Relaxed structures: amorphous SiO2/HfO2 with an oxide layer of 75% Be and 25% Mo

Each slab has the added oxide between SiO2 below and HfO2 above. Learned potentials melted, quenched and relaxed it. DFT then relaxed only its middle, for up to 12 steps.

A slab (Be6Hf24Mo2O108Si24), relaxed in r2SCAN:
164
Lattice="10.5 0 0 0 10.5 0 0 0 28" pbc="T T F"
O 8.869 8.301 5.08
O 10.175 5.834 5.201
O 0.759 0.532 5.337
O 6.502 7.397 5.327
O 6.655 10.052 5.33
O 0.396 3.266 5.383
O 6.299 2.237 5.466
O 8.28 4 5.481
O 0.887 8.255 5.642
Si 7.415 8.677 5.724
Si 10.03 7.358 5.768
Si 9.808 4.388 5.876
O 5.803 4.938 5.879
Si 6.811 3.659 6.073
Si 0.844 1.93 6.188
Si 6.358 0.833 6.311
Si 0.954 9.727 6.323
Si 6.037 6.415 6.522
O 2.39 1.992 6.751
O 4.859 0.7 7.027
O 2.43 9.941 6.991
O 7.738 0.859 7.21
O 4.779 7.23 7.164
O 9.678 7.114 7.331
O 10.159 9.803 7.345
O 10.222 1.77 7.388
O 7.6 8.695 7.367
Si 3.263 0.778 7.462
O 9.866 4.404 7.49
O 6.827 3.411 7.67
O 7.197 6.24 7.681
Si 9.21 0.554 7.857
Si 8.287 7.394 8.099
O 2.878 5.903 8.232
O 4.265 3.652 8.489
Si 3.914 7.117 8.507
Si 5.728 3.171 8.802
O 1.514 3.859 8.925
Si 0.095 4.675 8.94
O 3.261 0.888 9.038
Si 2.968 4.531 9.081
O 3.27 8.36 9.211
O 0.394 6.246 9.349
O 9.225 0.353 9.477
O 5.014 6.48 9.59
O 8.56 7.53 9.649
O 6.005 2.481 10.143
O 9.702 4.202 10.226
Si 10.06 7.303 10.277
O 0.213 8.768 10.421
O 1.13 0.787 10.56
Si 2.785 0.763 10.615
O 3.326 4.848 10.63
Si 10.316 10.361 10.623
Be 3.363 8.584 10.704
Si 4.502 5.914 11.022
O 3.533 2 11.293
O 3.222 9.902 11.325
Be 4.997 2.262 11.376
Si 9.632 4.864 11.73
O 9.776 6.51 11.654
O 3.747 7.283 11.693
O 5.743 5.277 11.772
O 9.622 10.458 12.084
O 8.259 4.485 12.447
O 5.844 2.418 12.677
O 0.311 4.398 12.727
O 7.368 0.196 13.34
Hf 6.555 4.32 13.321
O 3.78 5.487 13.441
Si 3.491 7.058 13.36
Si 8.962 10.368 13.548
Si 6.446 1.433 13.876
O 7.628 7.117 13.991
O 2.15 7.596 13.965
O 4.817 7.829 13.994
Be 2.958 4.408 14.091
O 3.552 2.996 14.231
Be 9.139 7.425 14.186
Si 0.162 4.72 14.342
O 9.357 8.99 14.36
O 7.423 2.615 14.494
O 10.141 6.301 14.558
O 9.495 0.937 14.665
Be 8.951 2.417 14.817
O 5.293 0.983 14.859
O 1.705 4.847 14.85
O 6.274 5.251 15.049
O 9.774 3.63 15.051
Mo 6.225 7.459 15.067
O 2.66 0.344 15.327
Mo 3.508 1.806 15.586
O 6.734 9.021 15.652
Hf 1.342 6.995 15.775
O 0.94 8.784 16.484
Hf 9.714 10.05 16.463
O 2.297 2.681 16.586
O 3.074 6.676 16.62
O 5.656 6.937 16.711
O 8.013 0.761 17.062
O 4.596 1.396 17.144
O 0.671 5.537 17.137
O 4.323 9.294 17.121
O 0.698 0.657 17.205
O 4.47 4.145 17.24
Hf 6.369 4.993 17.214
O 8.256 5.655 17.201
Hf 6.115 10.225 17.439
O 8.876 8.631 17.491
Hf 2.575 4.914 17.613
Hf 2.433 9.865 17.573
Be 9.767 5.105 17.901
O 9.77 3.39 18.232
O 6.584 3.361 18.381
Hf 0.967 2.101 18.64
Hf 8.074 7.214 18.645
Hf 4.381 7.604 18.565
O 6.313 8.68 18.634
Hf 8.203 2.085 18.657
Hf 4.583 2.602 18.732
O 2.718 8.586 18.943
O 2.675 0.844 18.989
O 2.626 3.391 18.977
O 6.236 6.083 18.981
O 6.219 0.958 19.073
O 3.174 5.99 19.105
O 9.779 0.951 19.193
O 9.614 6.062 19.173
O 1.02 2.058 20.746
O 4.523 2.053 20.745
O 8.028 2.057 20.75
O 1.024 7.308 20.758
O 4.526 7.303 20.755
O 8.031 7.306 20.754
O 4.523 4.777 20.944
O 8.028 4.78 20.949
O 1.027 10.028 20.946
O 4.528 10.026 20.94
O 8.032 10.028 20.943
O 1.027 4.781 20.954
Hf 2.778 0.643 21.226
Hf 6.279 0.644 21.229
Hf 9.779 0.647 21.232
Hf 2.776 5.895 21.241
Hf 6.276 5.894 21.235
Hf 9.777 5.897 21.242
Hf 1.025 3.305 22.336
Hf 4.524 3.305 22.331
Hf 8.026 3.308 22.336
Hf 1.028 8.562 22.341
Hf 4.529 8.559 22.335
Hf 8.03 8.56 22.336
O 2.773 2.012 22.697
O 6.275 2.013 22.702
O 9.775 2.015 22.706
O 2.778 7.266 22.712
O 6.281 7.264 22.706
O 9.777 7.267 22.716
O 2.777 4.454 22.768
O 6.272 4.454 22.759
O 9.775 4.457 22.768
O 2.781 9.709 22.759
O 6.279 9.706 22.757
O 9.779 9.711 22.764

A slab (Be6Hf24Mo2O108Si24), relaxed in r2SCAN:
164
Lattice="10.5 0 0 0 10.5 0 0 0 28" pbc="T T F"
O 4.819 0.511 5.074
O 2.461 5.691 5.237
O 5.513 8.206 5.226
O 1.726 8.403 5.341
O 7.354 10.024 5.342
O 10.147 10.12 5.314
O 2.208 0.648 5.402
O 3.628 3.132 5.428
O 5.112 5.533 5.414
O 7.657 6.452 5.379
O 10.402 6.494 5.608
Si 5.764 9.775 5.669
Si 3.611 1.467 5.75
Si 3.704 4.766 5.84
Si 6.106 6.777 5.818
Si 1.202 9.896 5.82
Si 1.471 6.856 5.875
Si 8.765 9.824 6.158
Si 8.962 6.721 6.35
O 8.879 8.307 6.754
O 8.666 0.412 7.348
O 5.441 9.821 7.276
O 3.866 1.414 7.351
O 6.324 6.992 7.423
O 1.096 9.805 7.425
O 8.414 3.063 7.496
O 3.632 4.993 7.461
O 1.766 6.825 7.484
O 8.94 5.704 7.629
Si 7.987 1.631 8.145
Si 5.03 0.634 8.168
O 6.371 1.542 8.218
Si 3.048 6.274 8.306
Si 8.961 4.293 8.426
O 4.09 7.516 8.504
O 1.202 1.556 8.654
O 0.04 3.918 8.787
Si 5.679 7.417 8.829
Si 1.173 10.447 8.871
O 6.489 8.609 9.626
O 10.293 10.015 9.572
O 4.656 0.347 9.694
O 8.372 1.501 9.681
Si 0.731 2.686 9.715
O 5.857 6.084 9.736
O 8.123 4.592 9.784
O 2.53 5.825 9.764
O 2.318 9.875 9.83
Si 9.389 0.511 10.439
O 2.074 3.3 10.378
Si 7.154 5.618 10.574
Si 3.633 10.139 10.732
O 10.429 1.766 10.888
Si 2.285 4.795 10.976
O 7.923 7.008 11.022
Si 7.387 8.597 11.013
O 8.441 9.857 11.13
O 4.227 8.801 11.355
O 6.428 4.685 11.703
O 3.698 4.878 11.847
O 1.046 5.091 11.917
O 3.281 0.653 11.966
Si 5.061 4.21 12.373
O 6.614 8.835 12.418
O 2.227 7.815 12.487
Be 3.801 7.959 12.491
O 4.881 2.633 12.585
O 0.094 9.472 13.148
Si 3.712 1.627 13.172
Be 0.534 5.056 13.322
O 8.173 3.775 13.525
O 10.211 6.588 13.563
Mo 0.872 8.033 13.562
O 7.412 6.638 13.716
O 2.498 2.414 13.83
O 4.521 7.398 13.824
O 5.239 4.851 13.929
O 2.13 5.684 14.16
O 4.443 0.734 14.349
O 0.195 3.706 14.257
Hf 6.436 8.295 14.251
Be 8.855 6.991 14.364
O 9.244 1.416 14.48
Si 9.213 3.011 14.491
Be 1.419 2.792 14.795
Hf 7.243 4.972 14.802
Mo 3.703 5.725 14.802
O 8.623 8.473 14.955
O 6.752 10.28 15.086
O 1.522 8.191 15.233
Si 5.439 0.615 15.605
O 8.802 6.017 15.626
Hf 8.856 10.366 15.672
O 3.645 4.261 15.819
O 8.477 3.477 15.922
O 6.432 7.356 16.235
O 0.226 10.287 16.22
O 5.809 2.006 16.341
O 3.664 6.832 16.28
O 1.409 2.467 16.368
O 6.285 4.762 16.641
O 4.804 10.096 16.699
O 1.491 5.334 17
Hf 1.85 7.685 17.149
Hf 8.379 7.166 17.175
O 8.341 1.287 17.389
Hf 7.159 3.025 17.365
O 8.408 9.187 17.546
Hf 1.294 0.684 17.552
Hf 2.715 3.507 17.566
O 10.409 7.377 17.586
Hf 5.337 6.42 17.683
O 2.382 9.483 17.871
O 3.159 1.561 18.107
O 8.886 5.315 18.238
O 3.917 5.082 18.43
Hf 0.327 5.467 18.514
O 4.49 8.003 18.568
Hf 4.403 9.958 18.553
Hf 8.496 0.044 18.898
O 6.965 6.722 18.871
O 0.034 0.376 19.052
O 1.382 3.825 19.134
O 6.386 0.12 19.192
O 6.91 3.881 19.187
O 1.82 6.853 19.16
Be 7.706 5.285 19.272
Be 3.021 5.849 19.39
O 2.786 1.985 20.838
O 2.782 5.483 20.837
O 2.788 8.998 20.839
O 8.039 1.985 20.855
O 8.034 5.489 20.855
O 8.043 8.995 20.856
O 0.257 1.985 21.042
O 5.513 1.987 21.048
O 0.254 5.484 21.038
O 5.508 5.489 21.041
O 0.26 8.987 21.043
O 5.514 8.99 21.047
Hf 1.374 0.237 21.324
Hf 6.628 0.238 21.341
Hf 1.37 3.735 21.321
Hf 6.624 3.737 21.337
Hf 1.369 7.236 21.32
Hf 6.623 7.238 21.338
Hf 4.033 1.986 22.428
Hf 9.291 1.982 22.438
Hf 4.032 5.486 22.426
Hf 9.288 5.483 22.437
Hf 4.036 8.99 22.426
Hf 9.293 8.985 22.438
O 2.743 0.242 22.799
O 7.997 0.237 22.817
O 2.739 3.738 22.795
O 7.993 3.736 22.811
O 2.74 7.239 22.789
O 7.994 7.237 22.812
O 5.183 0.237 22.86
O 10.44 0.234 22.859
O 5.179 3.74 22.856
O 10.436 3.734 22.856
O 5.178 7.237 22.857
O 10.436 7.231 22.854

A slab (Be6Hf24Mo2O108Si24), relaxed in r2SCAN:
164
Lattice="10.5 0 0 0 10.5 0 0 0 28" pbc="T T F"
O 3.032 5.545 5.018
O 3.666 2.724 5.095
O 1.016 7.548 5.053
O 10.329 9.98 5.243
O 8.821 7.913 5.319
O 6.169 8.656 5.443
O 4.324 0.111 5.479
O 1.853 0.997 5.626
O 9.912 2.078 5.739
O 6.963 6.157 5.683
Si 2.386 6.914 5.7
O 3.54 8.05 5.681
Si 10.304 8.427 5.721
Si 3.625 4.202 5.785
Si 3.38 1.358 5.947
Si 7.364 7.682 5.987
Si 4.714 9.126 6.024
Si 0.332 0.782 6.062
O 7.902 3.769 6.171
O 5.187 4.408 6.152
O 10.488 4.592 6.463
Si 6.7 4.818 6.529
Si 9.413 3.357 6.607
O 2.556 3.998 7.008
O 1.871 6.428 7.184
Si 1.29 4.928 7.42
O 10.494 8.426 7.352
O 3.558 1.579 7.553
O 7.48 7.823 7.586
O 4.841 9.188 7.626
O 0.295 0.471 7.665
O 6.757 5.049 8.14
O 9.469 2.91 8.168
Si 10.331 9.633 8.441
O 4.723 3.605 8.768
O 0.957 4.506 8.931
Si 4.169 2.081 8.981
O 8.784 9.529 8.976
Si 7.691 8.326 9.096
Si 5.059 9.766 9.138
O 5.268 0.891 9.229
Si 5.698 4.776 9.313
Si 10.193 3.612 9.417
O 6.37 9.017 9.716
O 4.864 6.108 9.771
O 0.669 9.269 9.753
O 8.015 7.005 10.012
O 3.811 9.413 10.102
O 9.331 4.703 10.22
O 3.27 2.3 10.319
O 0.113 2.424 10.424
O 6.762 4.564 10.537
Si 8.067 5.541 10.72
Si 4.485 6.137 11.365
Si 0.319 9.294 11.368
Be 9.785 1.504 11.516
O 3.96 4.625 11.612
Si 3.347 9.087 11.624
O 9.91 0.07 11.692
O 3.573 7.434 11.747
Be 0.516 3.107 11.798
Si 3.302 3.124 11.766
O 10.173 7.951 12
O 1.826 9.428 11.959
O 1.831 3.417 12.289
O 8.254 5.701 12.349
O 5.746 6.366 12.346
O 9.681 2.728 12.523
O 4.131 10.032 12.699
O 4.144 2.179 12.787
Si 7.008 6.243 13.32
Hf 10.048 6.797 13.641
O 1.647 6.975 13.607
Si 3.864 0.844 13.712
O 7.643 7.673 13.723
Si 9.715 3.254 14.082
O 10.153 4.812 14.052
Mo 3.158 6.788 14.539
O 4.54 7.93 14.454
O 2.551 1.007 14.58
O 3.591 5.076 14.59
O 6.773 5.306 14.611
O 7.982 10.346 14.729
O 5.156 0.568 14.758
O 0.093 2.112 14.825
Hf 6.512 9.094 14.845
O 8.304 3.035 14.86
Be 7.613 4.252 15.479
O 10.22 7.387 15.466
Be 1.531 1.756 15.577
Hf 9.132 0.976 15.946
Be 6.448 5.964 16.224
O 2.507 6.825 16.172
O 6.834 7.544 16.197
O 1.951 3.108 16.378
Hf 3.151 4.644 16.733
O 6.14 9.826 16.727
Mo 4.951 0.789 16.761
O 7.641 4.938 16.846
O 4.492 2.661 16.946
O 5.032 5.575 16.905
O 3.464 0.053 17.021
O 0.661 1.077 16.958
Hf 0.478 7.014 17.25
O 8.852 9.901 17.26
O 8.237 1.896 17.382
O 1.284 5.166 17.593
O 1.352 8.66 17.849
Hf 7.618 8.377 17.881
Hf 0.822 3.075 18.219
O 9.195 6.968 18.155
O 5.641 1.094 18.456
Be 2.734 8.496 18.584
O 3.543 7.267 18.653
Hf 1.173 0.102 18.822
Hf 8.134 5.222 18.786
O 3.571 4.384 18.853
Hf 4.928 6.029 18.929
O 6.745 6.838 18.922
Hf 8.488 0.62 18.957
O 2.473 2.034 18.982
Hf 4.427 2.533 19.106
O 10.253 1.708 19.198
O 9.843 4.28 19.209
O 7.028 9.629 19.297
O 6.344 4.207 19.384
O 2.898 9.734 19.446
O 9.962 9.727 19.464
O 1.233 0.461 21.029
O 4.74 0.463 21.024
O 8.243 0.457 21.033
O 1.229 5.708 21.029
O 4.739 5.708 21.025
O 8.235 5.707 21.029
O 1.234 3.183 21.218
O 4.736 3.186 21.218
O 8.234 3.179 21.218
O 1.238 8.436 21.221
O 4.742 8.438 21.209
O 8.244 8.433 21.22
Hf 2.984 4.304 21.511
Hf 6.488 4.304 21.512
Hf 9.983 4.303 21.511
Hf 2.991 9.555 21.507
Hf 6.494 9.555 21.507
Hf 9.99 9.556 21.518
Hf 1.236 1.719 22.61
Hf 4.738 1.72 22.608
Hf 8.236 1.719 22.614
Hf 1.234 6.97 22.61
Hf 4.737 6.973 22.602
Hf 8.237 6.968 22.611
O 2.992 0.431 22.975
O 6.488 0.432 22.977
O 9.991 0.43 22.99
O 2.985 2.872 23.038
O 6.485 2.873 23.042
O 9.984 2.871 23.038
O 2.985 5.683 22.975
O 6.488 5.682 22.981
O 9.985 5.679 22.981
O 2.991 8.122 23.032
O 6.485 8.123 23.033
O 9.988 8.12 23.046

A slab (Be6Hf24Mo2O108Si24), relaxed in r2SCAN:
164
Lattice="10.5 0 0 0 10.5 0 0 0 28" pbc="T T F"
O 9.397 2.346 5.041
O 8.346 4.826 5.048
O 0.727 4.237 5.075
Si 9.644 3.925 5.443
O 1.41 1.772 5.511
O 10.32 10.194 5.532
O 3.377 3.662 5.719
O 6.551 6.678 5.655
Si 10.37 1.303 5.827
Si 1.814 3.294 5.921
O 2.364 9.515 6.036
Si 7.235 5.285 6.165
O 6.019 4.172 6.31
O 4.699 8.564 6.26
Si 0.819 9.331 6.487
O 4.219 6.012 6.58
Si 5.361 7.169 6.647
Si 4.443 4.417 6.702
O 0.429 7.787 6.815
O 9.6 4.135 7.03
Si 3.451 9.07 7.164
O 9.992 1.498 7.409
O 1.483 3.366 7.519
O 7.773 5.666 7.674
O 2.749 7.837 8.002
O 0.869 9.965 7.987
Si 0.24 4.218 8.149
O 4.112 3.984 8.227
Si 1.226 7.245 8.164
O 5.928 7.349 8.175
O 4.053 10.207 8.167
O 0.948 5.666 8.26
Si 10.428 0.563 8.662
Si 6.782 6.101 8.901
O 8.961 0.025 9.1
O 6.331 0.187 9.446
O 6.167 4.675 9.427
Si 4.72 0.465 9.486
O 9.969 3.809 9.474
Si 4.811 3.753 9.626
O 0.774 7.669 9.676
O 4.722 2.107 9.775
Si 7.779 0.724 9.936
O 0.803 1.11 9.872
O 7.887 2.34 10.063
O 7.341 6.74 10.309
Si 9.056 3.309 10.712
O 1.754 3.394 10.69
O 4.065 4.58 10.803
O 3.989 10.286 10.791
O 4.217 7.662 10.922
Be 3.844 6.182 11.069
Si 1.013 2.067 11.178
Si 1.167 7.223 11.194
O 8.087 0.163 11.421
Be 2.565 4.403 11.428
O 2.284 6.018 11.371
O 8.579 4.562 11.557
Si 3.509 8.937 11.579
O 9.986 2.388 11.674
Si 6.806 6.927 11.824
O 1.929 8.572 11.789
O 10.372 6.732 11.998
O 6.597 8.516 12.032
Be 9.161 5.85 12.058
O 1.856 1.422 12.369
O 5.543 6.065 12.358
Si 7.311 9.853 12.507
O 7.95 6.517 12.994
Be 2.862 2.221 13.136
O 2.776 3.893 13.139
O 6.236 0.314 13.203
O 4.005 9.259 13.195
O 8.522 9.384 13.537
Be 4.917 6.533 13.615
Si 4.743 0.127 13.802
O 3.956 1.476 13.884
O 3.517 6.339 14.197
Si 2.735 4.882 14.4
O 0.423 10.468 14.572
O 5.755 7.355 14.697
O 10.378 7.617 14.724
Mo 9.775 9.268 14.814
Hf 7.294 6.079 14.93
O 1.288 5.365 15.009
Be 10.452 6.071 14.977
O 5.994 4.658 15.325
O 5.094 9.985 15.31
O 9.134 5.326 15.371
Hf 3.982 8.114 15.532
O 3.198 4.152 15.797
O 2.456 9.277 15.838
O 8.462 9.726 16.08
O 5.736 2.106 16.284
Si 5.812 3.673 16.588
O 3.311 6.692 16.948
O 7.633 6.702 16.945
Hf 5.704 0.247 17.057
O 0.23 3.835 17.135
Hf 1.975 5.042 17.111
O 0.056 9.108 17.125
O 7.778 1.149 17.284
O 0.303 6.371 17.262
O 3.703 0.86 17.408
O 0.128 0.994 17.401
O 7.304 3.933 17.376
Hf 1.913 10.337 17.35
Hf 9.126 5.082 17.462
O 4.734 8.777 17.483
Mo 9.06 10.242 17.805
O 4.841 3.863 17.913
O 7.122 9.516 18.153
O 2.197 3.631 18.62
Hf 3.788 2.36 18.749
Hf 0.392 2.567 18.721
Hf 3.777 7.529 18.71
Hf 7.333 7.607 18.709
Hf 0.419 7.688 18.73
O 2.129 8.888 18.724
Hf 7.505 2.452 18.775
O 9.144 3.65 19.049
O 5.671 1.362 19.144
O 9.21 8.955 19.13
O 1.999 1.183 19.243
O 2.05 6.36 19.229
O 9.04 6.413 19.179
O 5.606 6.689 19.235
O 9.076 1.102 19.289
O 0.336 2.356 20.882
O 3.841 2.352 20.879
O 7.342 2.354 20.88
O 0.334 7.607 20.894
O 3.841 7.603 20.892
O 7.342 7.606 20.893
O 0.344 5.08 21.087
O 3.844 5.078 21.083
O 7.345 5.079 21.085
O 0.342 10.327 21.08
O 3.843 10.325 21.077
O 7.344 10.325 21.08
Hf 2.093 0.941 21.363
Hf 5.595 0.94 21.363
Hf 9.092 0.944 21.366
Hf 2.093 6.193 21.377
Hf 5.595 6.192 21.377
Hf 9.093 6.196 21.38
Hf 0.343 3.604 22.469
Hf 3.844 3.603 22.466
Hf 7.344 3.603 22.468
Hf 0.342 8.86 22.476
Hf 3.843 8.859 22.472
Hf 7.343 8.858 22.474
O 2.092 2.31 22.834
O 5.593 2.309 22.835
O 9.091 2.311 22.84
O 2.09 7.564 22.847
O 5.592 7.563 22.849
O 5.593 4.75 22.898
O 2.097 4.751 22.9
O 9.095 4.752 22.901
O 9.09 7.564 22.855
O 2.094 10.006 22.894
O 5.592 10.005 22.895
O 9.093 10.007 22.897

A slab (Be6Hf24Mo2O108Si24), relaxed in r2SCAN:
164
Lattice="10.5 0 0 0 10.5 0 0 0 29" pbc="T T F"
O 9.19 0.723 5.499
O 6.332 1.3 5.478
O 3.861 0.31 5.641
O 1.359 10.039 5.725
O 3.289 8.157 5.905
O 3.444 5.372 6.058
Si 7.74 1.018 6.252
Si 4.929 1.329 6.332
Si 2.856 9.693 6.287
Si 10.483 0.13 6.37
O 4.402 2.863 6.412
Si 3.821 6.833 6.684
O 5.456 6.79 6.701
Si 3.469 4.04 7.007
O 7.414 4.981 6.971
O 7.447 10.14 7.034
O 1.947 3.514 7.057
O 8.003 7.577 7.067
O 0.426 1.409 7.24
O 7.867 2.301 7.239
O 9.841 3.925 7.205
O 9.927 9.384 7.243
Si 6.879 6.454 7.396
Si 0.567 2.962 7.631
Si 8.284 3.799 7.667
Si 8.409 9.022 7.672
O 5.157 0.792 7.865
O 3.045 9.826 7.918
O 3.082 6.84 8.162
O 3.98 4.497 8.512
O 5.314 8.679 8.685
Si 4.472 10.071 8.691
O 6.716 6.516 9.015
O 0.556 2.949 9.249
O 8.104 3.951 9.259
O 8.279 9.181 9.264
Si 2.917 6.809 9.825
O 9.043 1.612 9.913
O 6.266 1.941 9.936
Si 5.801 7.705 9.887
Si 4.115 4.321 10.106
O 4.269 0.166 10.156
Be 7.166 5.212 10.161
Si 7.747 2.463 10.31
O 4.336 7.353 10.398
O 1.655 7.621 10.438
O 2.9 5.314 10.515
Si 10.449 2.268 10.553
O 3.897 2.792 10.589
O 5.597 4.816 10.658
Si 4.899 1.533 10.768
Si 8.29 9 10.881
O 6.846 8.191 11.008
O 8.16 5.476 11.243
O 0.797 1.133 11.252
O 9.675 8.302 11.291
O 10.022 3.504 11.488
Si 0.562 7.518 11.688
O 0.198 5.97 11.835
O 8.088 10.315 11.805
O 7.663 2.397 11.933
Si 9.464 4.935 12.042
O 5.042 1.117 12.302
Be 5.592 5.278 12.268
Be 1.597 1.028 12.488
O 5.089 6.639 12.645
Si 8.026 1.083 12.842
O 2.295 2.375 13.127
O 1.165 8.094 13.076
O 6.211 4.396 13.265
O 5.336 9.158 13.462
Si 5.371 0.247 13.632
O 9.117 4.783 13.597
O 1.987 10.487 13.555
O 9.328 1.397 13.71
Si 5.314 7.561 13.894
O 6.889 0.729 13.983
Si 1.273 9.184 14.297
Hf 7.41 5.104 14.549
Mo 2.737 1.806 14.724
O 6.744 7.091 14.715
O 4.327 0.819 14.764
O 10.315 9.625 14.836
O 4.376 7.399 15.188
Hf 9.767 0.904 15.558
O 3.143 3.24 15.636
O 1.302 1.368 15.696
O 2.056 8.809 15.675
O 6.574 4.04 15.964
O 8.908 5.546 16.185
O 9.264 2.808 16.325
O 1.05 4.67 16.347
O 8.431 10.312 16.631
Be 6.915 0.233 16.747
Hf 5.719 7.541 16.658
O 5.836 9.622 16.761
Mo 9.927 4.398 17.003
O 6.827 1.624 17.529
O 7.613 7.638 17.632
Hf 2.346 3.63 17.682
Hf 6.108 3.607 17.747
Hf 2.055 8.88 17.665
O 4.087 8.129 17.815
O 4.171 2.802 17.935
O 5.464 5.867 17.924
O 0.37 7.66 17.892
O 0.517 10.277 17.943
O 0.578 2.779 18.032
Hf 9.237 8.878 17.985
Be 4.795 9.701 17.985
O 3.341 10.492 18.046
O 10.102 5.185 18.644
O 2.769 5.161 18.734
O 7.498 4.505 18.803
Be 10.389 6.662 19.045
Hf 0.247 1.309 19.318
Hf 7.353 6.391 19.276
Hf 3.894 6.682 19.32
O 5.587 10.373 19.259
Hf 7.341 1.003 19.424
Hf 4.087 1.33 19.356
O 8.886 10.206 19.393
O 9.142 7.454 19.699
O 2.355 7.913 19.682
O 2.203 2.112 19.757
O 9.069 2.241 19.795
O 5.801 2.453 19.841
O 5.735 7.44 19.899
O 0.438 1.173 21.452
O 3.935 1.174 21.453
O 7.437 1.173 21.453
O 0.439 6.424 21.456
O 3.936 6.423 21.457
O 7.434 6.425 21.457
O 0.435 3.695 21.645
O 3.936 3.696 21.649
O 7.437 3.696 21.647
O 0.436 8.945 21.647
O 3.939 8.948 21.646
O 7.435 8.945 21.65
Hf 2.185 2.577 21.937
Hf 5.686 2.578 21.937
Hf 9.186 2.577 21.937
Hf 2.187 7.828 21.94
Hf 5.685 7.826 21.943
Hf 9.186 7.827 21.941
Hf 0.437 5.161 23.035
Hf 3.935 5.161 23.038
Hf 7.436 5.161 23.036
Hf 0.437 10.412 23.033
Hf 3.938 10.412 23.035
Hf 7.437 10.411 23.036
O 2.185 1.201 23.41
O 5.687 1.196 23.404
O 9.186 1.197 23.406
O 5.683 6.447 23.412
O 9.186 6.448 23.41
O 2.186 6.452 23.413
O 2.183 4.01 23.464
O 5.687 4.006 23.466
O 9.187 4.008 23.464
O 2.188 9.262 23.463
O 5.685 9.255 23.471
O 9.187 9.258 23.468

A slab (Be6Hf24Mo2O108Si24), relaxed in r2SCAN:
164
Lattice="10.5 0 0 0 10.5 0 0 0 28" pbc="T T F"
O 3.067 4.83 5.03
O 5.625 4.54 5.15
O 4.667 7.1 5.098
O 2.52 8.545 5.225
O 5.421 1.825 5.411
O 1.335 2.779 5.439
Si 4.436 5.567 5.544
O 4.965 9.688 5.543
O 0.708 10.421 5.482
O 0.04 7.7 5.56
O 9.241 5.176 5.67
Si 4.02 8.399 5.834
O 3.071 0.876 5.931
O 7.597 3.036 5.909
Si 1.106 8.886 5.942
Si 1.522 1.25 6.045
Si 5.995 3.208 6.015
Si 2.011 4.146 6.072
Si 4.64 0.647 6.176
Si 10.241 6.297 6.338
O 1.077 5.396 6.526
Si 8.636 4.002 6.64
O 4.352 5.691 7.165
O 9.753 3.099 7.381
O 2.792 3.655 7.425
O 5.402 3.393 7.539
O 3.855 8.33 7.464
O 1.115 1.322 7.59
O 1.316 8.785 7.569
O 5.012 0.699 7.76
O 7.817 4.798 7.796
O 9.558 6.74 7.757
Si 4.153 4.334 8.024
Si 10.461 2.067 8.399
Si 2.661 8.774 8.486
Si 8.626 5.834 8.726
O 2.963 10.208 9.069
Si 4.18 0.746 9.163
O 9.573 1.095 9.342
O 7.646 6.91 9.394
O 0.849 2.98 9.474
O 3.373 2.072 9.631
O 4.066 4.72 9.581
O 2.432 7.771 9.724
O 9.356 4.917 9.863
O 5.138 0.296 10.399
Si 1.969 2.335 10.457
O 5.433 6.745 10.628
Si 10.118 0.592 10.81
Si 6.994 6.95 10.849
O 10.045 9.495 10.881
O 1.196 0.966 10.98
Si 4.459 5.471 10.969
O 9.832 6.995 11.176
Si 2.695 7.784 11.328
Si 9.352 5.492 11.371
O 7.675 5.598 11.704
O 3.204 6.27 11.658
O 3.63 9.052 11.693
O 2.349 3.069 11.832
O 7.407 8.157 11.753
O 5.29 4.526 11.944
Si 10.329 8.314 11.946
Si 4.653 10.27 11.855
O 9.193 1.226 11.989
O 1.393 8.075 12.229
O 10.165 4.789 12.521
Be 6.565 4.846 12.641
O 5.829 9.71 12.792
O 4.328 1.049 12.879
O 9.552 8.585 13.323
Hf 7.637 9.025 13.51
Si 8.822 1.431 13.572
Hf 2.755 2.386 13.665
Be 5.638 0.404 13.846
O 7.413 0.637 13.89
O 8.739 3.005 13.892
O 3.716 4.188 14.057
O 6.838 4.9 14.156
O 4.542 6.881 14.327
O 9.94 0.592 14.417
Hf 10.232 4.383 14.434
O 2.125 0.464 14.558
O 1.157 3.071 14.57
O 1.72 5.831 14.895
Mo 3.472 5.652 15.027
O 6.94 8.156 15.11
O 4.908 10.263 15.102
Si 0.702 0.111 15.313
Be 3.544 0.445 15.526
O 9.156 5.752 15.457
O 3.59 2.101 15.684
Mo 7.416 4.272 15.729
O 0.737 9.079 15.832
Hf 5.17 8.471 15.893
O 6.108 3.137 16.088
O 8.954 3.413 16.287
Be 4.522 3.135 16.443
O 3.46 7.368 16.433
O 4.067 4.775 16.603
O 0.555 1.002 16.701
O 7.095 5.527 16.965
O 3.163 10.375 16.963
Hf 1.707 7.908 17.108
O 7.82 0.933 17.18
Hf 8.814 6.699 17.346
O 0.413 6.417 17.401
Hf 2.348 1.768 17.532
Hf 9.435 1.949 17.77
O 8.384 8.516 17.779
O 5.55 9.043 17.776
O 4.141 2.728 18.004
O 0.94 3.149 17.969
Hf 7.503 10.12 18.578
Be 5.447 2.229 18.741
Hf 4.383 4.831 18.818
O 2.435 8.477 18.805
Hf 3.882 9.779 18.821
Hf 0.457 4.858 18.855
O 9.009 3.47 18.997
O 6.149 3.522 19.079
O 2.372 5.487 19.149
O 5.7 0.759 19.195
O 2.548 0.853 19.237
O 9.238 6.024 19.181
O 9.176 0.634 19.258
O 5.569 6.192 19.276
Be 7.591 3.847 19.574
O 0.542 4.725 20.9
O 4.04 4.723 20.901
O 7.539 4.724 20.899
O 0.541 9.975 20.898
O 4.04 9.974 20.899
O 7.541 9.975 20.897
O 0.542 2.002 21.093
O 4.042 2.001 21.094
O 7.541 2.001 21.092
O 0.542 7.252 21.093
O 4.041 7.25 21.096
O 7.542 7.251 21.092
Hf 2.291 0.888 21.383
Hf 5.791 0.888 21.382
Hf 9.292 0.889 21.381
Hf 2.29 6.138 21.385
Hf 5.791 6.137 21.384
Hf 9.292 6.138 21.384
Hf 0.542 3.473 22.482
Hf 4.042 3.473 22.484
Hf 7.542 3.473 22.483
Hf 0.542 8.725 22.483
Hf 4.043 8.724 22.484
Hf 7.542 8.724 22.48
O 2.292 2.326 22.907
O 5.792 2.328 22.907
O 9.291 2.326 22.906
O 2.289 4.768 22.859
O 5.791 4.769 22.859
O 9.291 4.767 22.856
O 2.291 7.577 22.909
O 5.793 7.579 22.906
O 9.292 7.577 22.908
O 2.289 10.019 22.857
O 5.792 10.019 22.856
O 9.29 10.018 22.854
